Relaxed structures: Fm-3m Au(111) on Fm-3m K2PtCl6(111)

16 cells of Au(111) on 3 of K2PtCl6(111), with [1-10] along [1-21]; the film is strained by +1.8% and +1.8% in the plane and −2.3% along its normal. The learned potential PET-MAD placed the film on the substrate, for up to three pairs of terminations. DFT then relaxed up to 6 Å on each side of the interface, with the rest of the substrate held and the rest of the film rigid, and the same atoms of each slab alone.

The interface (Au80Cl72K24Pt12), relaxed in r2SCAN+rVV10:
188
Lattice="0 11.8332 0 -10.2478 -5.9166 0 0 0 44.8" pbc="T T F"
Cl -8.589 -4.959 6.566
Cl -6.827 -1.913 6.566
Cl -8.487 0.953 6.57
Cl -5.173 0.957 6.566
Cl -1.655 0.953 6.57
Cl -10.243 4.003 6.566
Cl -3.412 4.003 6.566
Cl -5.071 6.869 6.57
Cl -1.757 6.874 6.566
K -10.244 -1.978 6.777
K -6.828 3.939 6.777
K -3.412 9.855 6.777
Pt -6.825 -0.002 7.899
Pt -10.242 5.915 7.899
Pt -3.41 5.915 7.899
Cl -10.246 -4.03 9.273
Cl -8.46 -0.951 9.272
Cl -5.189 -0.943 9.272
Cl -6.83 1.887 9.273
K -10.245 1.971 9.347
K -3.413 1.972 9.347
Cl -8.605 4.974 9.272
Cl -5.044 4.966 9.272
Cl -1.773 4.974 9.272
Cl -3.414 7.803 9.273
K -6.829 7.888 9.347
Cl -1.628 10.883 9.272
K -6.832 0 12.13
K 0 0 12.13
K -3.416 5.917 12.13
Cl -8.477 -2.995 12.181
Cl -5.187 -2.994 12.181
Cl -3.416 0.072 12.181
Cl -8.602 2.922 12.181
Cl -5.061 2.922 12.181
Cl -1.771 2.922 12.181
Cl -6.832 5.989 12.181
Cl 0 5.989 12.181
Cl -1.645 8.839 12.181
Pt -6.832 -3.944 13.525
Pt -3.416 1.972 13.525
Pt 0 7.889 13.525
Cl -8.477 -4.894 14.868
Cl -6.832 -2.044 14.868
K -3.416 -1.972 14.919
Cl -8.602 1.022 14.868
Cl -5.061 1.022 14.868
Cl -1.771 1.022 14.868
K -6.832 3.944 14.919
Cl -3.416 3.872 14.868
K 0 3.944 14.919
Cl -5.187 6.939 14.868
Cl -1.645 6.939 14.868
Cl 0 9.789 14.868
K -6.832 -3.944 17.708
K -3.416 1.972 17.708
K 0 7.889 17.708
Cl -8.602 -1.022 17.759
Cl -5.061 -1.022 17.759
Cl -1.771 -1.022 17.759
Cl -6.832 2.045 17.759
Cl 0 2.045 17.759
Cl -8.477 4.894 17.759
Cl -5.187 4.894 17.759
Cl -1.645 4.894 17.759
Cl -3.416 7.961 17.759
Pt -3.416 -1.972 19.103
Pt -6.832 3.944 19.103
Pt 0 3.944 19.103
Cl -8.602 -2.922 20.446
Cl -5.061 -2.922 20.446
Cl -3.416 -0.072 20.446
Cl -8.477 2.994 20.446
Cl -5.187 2.995 20.446
Cl -1.645 2.994 20.446
Cl -6.832 5.844 20.446
Cl 0 5.844 20.446
Cl -1.771 8.911 20.446
K -6.832 0 20.497
K 0 0 20.497
K -3.416 5.917 20.497
K -3.418 -1.962 23.235
K -6.831 3.949 23.236
K -0.011 3.945 23.235
Cl -8.605 -4.952 23.348
Cl -6.853 -1.895 23.347
Cl -5.203 0.96 23.345
Cl -10.245 4.023 23.345
Cl -3.433 4.032 23.348
Cl -1.782 6.89 23.339
Cl -8.487 0.949 23.368
Cl -1.642 0.949 23.369
Cl -5.064 6.881 23.37
Pt -6.84 0.002 24.733
Pt -10.24 5.918 24.733
Pt -3.415 5.933 24.731
K -3.425 1.979 25.737
K -6.837 -3.934 25.758
K -0.007 7.898 25.752
Cl -10.234 -4.015 26.124
Cl -8.496 -0.959 26.117
Cl -5.176 -0.964 26.072
Cl -6.839 1.905 26.119
Cl -8.562 4.953 26.07
Cl -5.058 4.984 26.128
Cl -1.743 4.978 26.065
Cl -3.404 7.851 26.109
Cl -1.632 10.865 26.117
Au -8.485 -3.925 28.917
Au -5.947 -2.453 28.915
Au -8.503 -0.973 28.877
Au -3.369 -0.965 28.905
Au -5.905 0.525 28.935
Au -0.847 0.54 28.941
Au -8.534 2.014 28.913
Au -5.938 3.466 28.904
Au -0.815 3.481 28.907
Au -3.368 4.925 28.938
Au -8.488 4.955 28.867
Au -5.958 6.447 28.917
Au -0.798 6.448 28.919
Au -3.388 7.922 28.875
Au -0.812 9.367 28.915
Au -3.385 2 28.981
Au -10.197 -3.905 31.233
Au -7.641 -2.415 31.23
Au -10.191 -0.951 31.225
Au -5.081 -0.957 31.234
Au -7.644 0.524 31.209
Au -10.203 2.009 31.247
Au -7.644 3.499 31.221
Au -10.191 4.971 31.212
Au -5.081 4.973 31.23
Au -7.654 6.436 31.232
Au -2.526 6.455 31.216
Au -5.07 7.917 31.228
Au -2.522 9.397 31.225
Au -2.519 0.508 31.254
Au -5.1 2.02 31.256
Au -2.499 3.495 31.254
Au -9.356 -5.398 33.525
Au -6.794 -3.919 33.525
Au -9.356 -2.44 33.525
Au -4.232 -2.44 33.525
Au -6.794 -0.961 33.525
Au -1.67 -0.961 33.525
Au -9.356 0.518 33.525
Au -4.232 0.518 33.525
Au -6.794 1.998 33.525
Au -1.67 1.998 33.525
Au -9.356 3.477 33.525
Au -4.232 3.477 33.525
Au -6.794 4.956 33.525
Au -1.67 4.956 33.525
Au -4.232 6.435 33.525
Au -1.67 7.914 33.525
Au -8.502 -3.921 35.834
Au -5.94 -2.442 35.834
Au -8.502 -0.963 35.834
Au -3.378 -0.963 35.834
Au -5.94 0.517 35.834
Au -0.816 0.517 35.834
Au -8.502 1.996 35.834
Au -3.378 1.996 35.834
Au -5.94 3.475 35.834
Au -0.816 3.475 35.834
Au -8.502 4.954 35.834
Au -3.378 4.954 35.834
Au -5.94 6.433 35.834
Au -0.816 6.433 35.834
Au -3.378 7.912 35.834
Au -0.816 9.391 35.834
Au -10.209 -3.917 38.195
Au -7.647 -2.438 38.195
Au -10.209 -0.959 38.195
Au -5.085 -0.959 38.195
Au -7.647 0.521 38.195
Au -2.523 0.521 38.195
Au -10.209 2 38.195
Au -5.085 2 38.195
Au -7.647 3.479 38.195
Au -2.523 3.479 38.195
Au -10.209 4.958 38.195
Au -5.085 4.958 38.195
Au -7.647 6.437 38.195
Au -2.523 6.437 38.195
Au -5.085 7.916 38.195
Au -2.523 9.396 38.195

The strained slab of Fm-3m Au(111) alone (Au80), relaxed in r2SCAN+rVV10:
80
Lattice="0 11.8332 0 -10.2478 -5.9166 0 0 0 22.4" pbc="T T F"
Au -8.504 -3.921 6.572
Au -5.943 -2.44 6.573
Au -8.505 -0.961 6.573
Au -3.38 -0.962 6.573
Au -5.941 0.517 6.573
Au -0.817 0.517 6.572
Au -8.503 1.997 6.573
Au -3.379 1.997 6.573
Au -5.941 3.475 6.573
Au -0.817 3.474 6.572
Au -8.501 4.955 6.572
Au -3.378 4.956 6.573
Au -5.941 6.435 6.573
Au -0.817 6.435 6.573
Au -3.38 7.915 6.573
Au -0.817 9.393 6.573
Au -10.207 -3.906 8.903
Au -7.646 -2.427 8.903
Au -10.208 -0.948 8.902
Au -5.083 -0.947 8.903
Au -7.645 0.531 8.902
Au -2.52 0.531 8.903
Au -10.206 2.011 8.903
Au -5.083 2.01 8.903
Au -7.644 3.49 8.903
Au -2.521 3.49 8.902
Au -10.206 4.969 8.902
Au -5.083 4.969 8.902
Au -7.645 6.448 8.903
Au -2.521 6.449 8.903
Au -5.083 7.928 8.903
Au -2.521 9.407 8.903
Au -9.358 -5.388 11.2
Au -6.796 -3.908 11.2
Au -9.358 -2.429 11.2
Au -4.234 -2.429 11.2
Au -6.796 -0.95 11.2
Au -1.672 -0.95 11.2
Au -9.358 0.529 11.2
Au -4.234 0.529 11.2
Au -6.796 2.008 11.2
Au -1.672 2.008 11.2
Au -9.358 3.487 11.2
Au -4.234 3.487 11.2
Au -6.796 4.966 11.2
Au -1.672 4.966 11.2
Au -4.234 6.446 11.2
Au -1.672 7.925 11.2
Au -8.503 -3.91 13.508
Au -5.941 -2.431 13.508
Au -8.503 -0.952 13.508
Au -3.38 -0.952 13.508
Au -5.941 0.527 13.508
Au -0.817 0.527 13.508
Au -8.503 2.006 13.508
Au -3.38 2.006 13.508
Au -5.941 3.485 13.508
Au -0.817 3.485 13.508
Au -8.503 4.964 13.508
Au -3.38 4.964 13.508
Au -5.941 6.444 13.508
Au -0.817 6.444 13.508
Au -3.38 7.923 13.508
Au -0.817 9.402 13.508
Au -10.21 -3.906 15.87
Au -7.648 -2.427 15.87
Au -10.21 -0.948 15.87
Au -5.086 -0.948 15.87
Au -7.648 0.531 15.87
Au -2.524 0.531 15.87
Au -10.21 2.01 15.87
Au -5.086 2.01 15.87
Au -7.648 3.489 15.87
Au -2.524 3.489 15.87
Au -10.21 4.968 15.87
Au -5.086 4.969 15.87
Au -7.648 6.448 15.87
Au -2.524 6.448 15.87
Au -5.086 7.927 15.87
Au -2.524 9.406 15.87
